Relaxed structures: P63/mmc Ti(10-11) on P-1 Te3SeO8(001)

6 cells of Ti(10-11) on 3 of Te3SeO8(001), with [01-1-1] along [010]; the film is strained by +2.6% and −2.0% in the plane and −0.5% along its normal. The learned potential PET-MAD placed the film on the substrate, for up to three pairs of terminations. DFT then relaxed up to 6 Å on each side of the interface, with the rest of the substrate held and the rest of the film rigid, and the same atoms of each slab alone.

The interface (O96Se12Te36Ti72), relaxed in r2SCAN+rVV10:
216
Lattice="2.3746 6.4616 0 -12.0851 6.4616 0 0 0 48" pbc="T T F"
O -10.286 7.446 6.902
O -5.467 7.446 6.902
O -0.647 7.446 6.902
Se -1.789 2.131 7.172
Se -9.054 8.593 7.172
Se -4.234 8.593 7.172
O -2.673 3.495 7.73
O -9.938 9.957 7.73
O -5.118 9.957 7.73
O -4.907 5.043 8.303
O -0.088 5.043 8.303
Te -11.321 6.082 8.26
Te -6.501 6.082 8.26
Te -1.681 6.082 8.26
O -7.353 11.505 8.303
O -1.019 1.571 8.574
O -8.284 8.032 8.574
O -3.465 8.032 8.574
Te -3.919 3.761 9.55
Te 0.901 3.761 9.55
Te -6.364 10.222 9.55
O -10.802 7.267 9.695
O -5.982 7.267 9.695
O -1.162 7.267 9.695
O -7.457 5.164 9.81
O -2.637 5.164 9.81
O -9.902 11.625 9.81
Te -9.261 7.464 10.904
Te -4.441 7.464 10.904
Te 0.379 7.464 10.904
O -2.482 2.853 10.952
O -9.747 9.315 10.952
O -4.927 9.315 10.952
O -4.779 4.709 11.121
O 0.041 4.709 11.121
O -7.225 11.17 11.121
O -10.392 6.943 12.373
O -5.572 6.943 12.373
O -0.752 6.943 12.373
O -0.581 2.311 12.495
O -7.847 8.773 12.495
O -3.027 8.773 12.495
Te -5.907 4.142 12.574
Te -1.088 4.142 12.574
Te -8.353 10.604 12.574
O -7.728 6.478 13.661
O -2.908 6.478 13.661
O 1.912 6.478 13.661
O -4.37 4.356 13.761
O 0.45 4.356 13.761
O -6.815 10.818 13.761
Te -11.265 7.853 13.929
Te -6.446 7.853 13.929
Te -1.626 7.853 13.929
O -2.06 3.561 14.886
O -9.325 10.023 14.886
O -4.505 10.023 14.886
O -10.268 6.553 15.135
O -5.448 6.553 15.135
O -0.628 6.553 15.135
Te -8.672 5.529 15.186
Te -3.852 5.529 15.186
Te 0.967 5.529 15.186
O -0.425 1.631 15.77
O -7.691 8.092 15.77
O -2.871 8.092 15.77
Se -1.323 3.005 16.321
Se -8.588 9.467 16.321
Se -3.768 9.466 16.321
O -4.894 4.161 16.565
O -0.074 4.161 16.565
O -7.339 10.622 16.565
O -7.649 5.749 18.074
O -2.829 5.749 18.074
O 1.991 5.749 18.074
Se -11.22 6.905 18.318
Se -6.4 6.905 18.318
Se -1.58 6.905 18.318
O -0.032 1.817 18.869
O -7.297 8.279 18.869
O -2.477 8.279 18.869
O -2.274 3.357 19.504
Te -3.87 4.381 19.453
Te 0.95 4.381 19.453
O -9.539 9.818 19.504
O -4.719 9.818 19.504
Te -6.315 10.842 19.453
O -10.482 6.348 19.753
O -5.662 6.348 19.753
O -0.843 6.348 19.753
Te -1.277 2.057 20.709
Te -8.542 8.518 20.709
Te -3.722 8.518 20.709
O -8.172 5.554 20.878
O -3.353 5.554 20.878
O 1.467 5.554 20.878
O -4.814 3.431 20.978
O 0.006 3.431 20.978
O -7.26 9.893 20.978
O 0.124 1.137 22.143
Te -6.635 5.767 22.064
Te -1.815 5.767 22.064
O -7.141 7.598 22.143
O -2.321 7.598 22.143
Te -9.08 12.229 22.064
O -2.15 2.966 22.266
O -9.415 9.428 22.266
O -4.595 9.428 22.266
O -9.919 7.114 23.494
O -5.021 7.146 23.47
O -0.269 7.112 23.459
Te -3.568 2.38 23.573
O -7.8 5.381 23.569
O -2.928 5.379 23.624
O 1.848 5.391 23.582
Te -10.825 8.845 23.58
Te -6.045 8.883 23.596
O -5.236 4.577 24.615
O -7.537 10.93 24.722
O -0.315 4.442 24.832
O -0.116 1.424 24.946
Te -3.84 6.491 24.913
O -7.225 7.765 24.912
O -2.495 7.807 24.937
Te -8.568 6.416 25.034
Te 1.037 6.414 25.03
O -2.619 2.692 25.292
O -9.718 9.114 25.254
O -4.931 9.06 25.261
Te -6.122 3.861 26.07
Te -8.593 10.359 26.133
Te -1.177 3.543 26.19
O -9.724 11.852 26.229
O -7.417 5.207 26.312
O -2.291 5.027 26.748
Se -6.725 7.843 28.37
Se 1.217 3.326 28.559
Ti -2.672 5.279 28.623
O -4.497 5.814 28.56
Se -1.832 7.647 28.788
O -2.004 3.576 29.024
O 1.775 6.312 29.015
O -9.773 7.115 28.998
O -4.252 9.646 28.985
Ti -4.309 7.576 29.498
Ti -5.45 4.54 29.669
Ti -8.741 8.618 29.652
Ti 0.12 6.494 29.839
Ti -11.533 7.557 29.759
Ti -5.917 9.801 29.871
O -7.88 10.482 29.878
Ti -3.271 2.963 30.322
Ti -0.579 3.887 30.259
Ti -9.48 5.841 30.335
Ti -9.728 11.316 30.328
Ti -6.708 6.908 30.77
Ti -1.974 6.997 31.667
Ti -1.436 1.658 31.965
Ti -4.521 5.886 32.016
Ti -7.79 10.117 32.021
Ti -7.492 4.812 32.134
Ti -10.742 9.175 32.101
Ti -5.259 3.112 32.37
Ti -11.249 6.415 32.433
Ti -5.428 8.548 32.385
Ti -2.221 4.323 32.512
Ti 0.374 5.437 32.458
Ti -8.608 7.47 32.456
Ti -3.227 2.194 34.118
Ti -6.444 6.514 34.115
Ti -3.596 7.544 34.237
Ti -9.676 10.778 34.194
Ti -0.366 3.292 34.251
Ti -9.272 5.39 34.272
Ti -0.946 0.521 34.646
Ti -6.988 3.752 34.646
Ti -4.183 4.829 34.646
Ti -1.377 5.906 34.646
Ti -10.225 8.06 34.646
Ti -7.419 9.136 34.646
Ti -5.012 2.769 36.437
Ti -2.206 3.846 36.437
Ti 0.599 4.922 36.437
Ti -11.055 5.999 36.437
Ti -8.249 7.076 36.437
Ti -5.443 8.153 36.437
Ti 0.034 2.167 36.862
Ti -6.008 5.398 36.862
Ti -3.202 6.475 36.862
Ti -0.397 7.551 36.862
Ti -9.245 9.705 36.862
Ti -6.439 10.782 36.862
Ti -4.022 4.393 38.627
Ti -1.216 5.47 38.627
Ti 1.589 6.546 38.627
Ti -10.065 7.623 38.627
Ti -7.259 8.7 38.627
Ti -4.453 9.777 38.627
Ti -1.804 2.743 39.106
Ti 1.002 3.82 39.106
Ti -7.846 5.974 39.106
Ti -5.04 7.051 39.106
Ti -2.235 8.128 39.106
Ti -8.277 11.358 39.106
Ti 0.226 1.638 40.696
Ti -5.817 4.869 40.696
Ti -3.011 5.946 40.696
Ti -0.205 7.022 40.696
Ti -9.054 9.176 40.696
Ti -6.248 10.253 40.696
Ti -3.589 3.201 41.136
Ti -0.783 4.278 41.136
Ti -9.631 6.432 41.136
Ti -6.826 7.509 41.136
Ti -4.02 8.585 41.136
Ti -10.062 11.816 41.136

The strained slab of P63/mmc Ti(10-11) alone (Ti72), relaxed in r2SCAN+rVV10:
72
Lattice="2.3746 6.4616 0 -12.0851 6.4616 0 0 0 25.6" pbc="T T F"
Ti -5.595 4.268 7.135
Ti -2.786 5.344 7.14
Ti 0.017 6.421 7.136
Ti -11.635 7.498 7.14
Ti -8.832 8.575 7.136
Ti -6.023 9.652 7.139
Ti -3.38 2.667 7.585
Ti -0.569 3.744 7.582
Ti -9.418 5.897 7.582
Ti -6.618 6.974 7.584
Ti -3.806 8.052 7.582
Ti -9.854 11.282 7.585
Ti -1.359 1.555 9.241
Ti -7.404 4.788 9.243
Ti -4.595 5.863 9.241
Ti -1.793 6.942 9.243
Ti -10.641 9.096 9.243
Ti -7.832 10.171 9.241
Ti -5.175 3.151 9.701
Ti -2.366 4.226 9.702
Ti 0.436 5.305 9.701
Ti -11.214 6.38 9.702
Ti -8.412 7.459 9.701
Ti -5.603 8.534 9.702
Ti -3.198 2.167 11.477
Ti -0.391 3.245 11.479
Ti -9.239 5.399 11.479
Ti -6.435 6.475 11.477
Ti -3.628 7.553 11.479
Ti -9.671 10.783 11.477
Ti -4.193 4.803 11.903
Ti -1.387 5.879 11.903
Ti 1.418 6.956 11.903
Ti -10.236 8.033 11.903
Ti -7.43 9.11 11.903
Ti -4.624 10.187 11.903
Ti -5.023 2.742 13.695
Ti -2.217 3.819 13.695
Ti 0.589 4.896 13.695
Ti -11.065 5.973 13.695
Ti -8.26 7.05 13.695
Ti -5.454 8.127 13.695
Ti 0.024 2.141 14.12
Ti -6.019 5.371 14.12
Ti -3.213 6.448 14.12
Ti -0.407 7.525 14.12
Ti -9.255 9.679 14.12
Ti -6.45 10.756 14.12
Ti -4.033 4.366 15.885
Ti -1.227 5.443 15.885
Ti 1.579 6.52 15.885
Ti -10.075 7.597 15.885
Ti -7.269 8.674 15.885
Ti -4.464 9.751 15.885
Ti -1.814 2.717 16.364
Ti 0.992 3.794 16.364
Ti -7.857 5.948 16.364
Ti -5.051 7.025 16.364
Ti -2.245 8.101 16.364
Ti -8.288 11.332 16.364
Ti 0.215 1.612 17.954
Ti -5.827 4.842 17.954
Ti -3.022 5.919 17.954
Ti -0.216 6.996 17.954
Ti -9.064 9.15 17.954
Ti -6.259 10.227 17.954
Ti -3.599 3.175 18.394
Ti -0.794 4.252 18.394
Ti -9.642 6.406 18.394
Ti -6.836 7.482 18.394
Ti -4.03 8.559 18.394
Ti -10.073 11.79 18.394
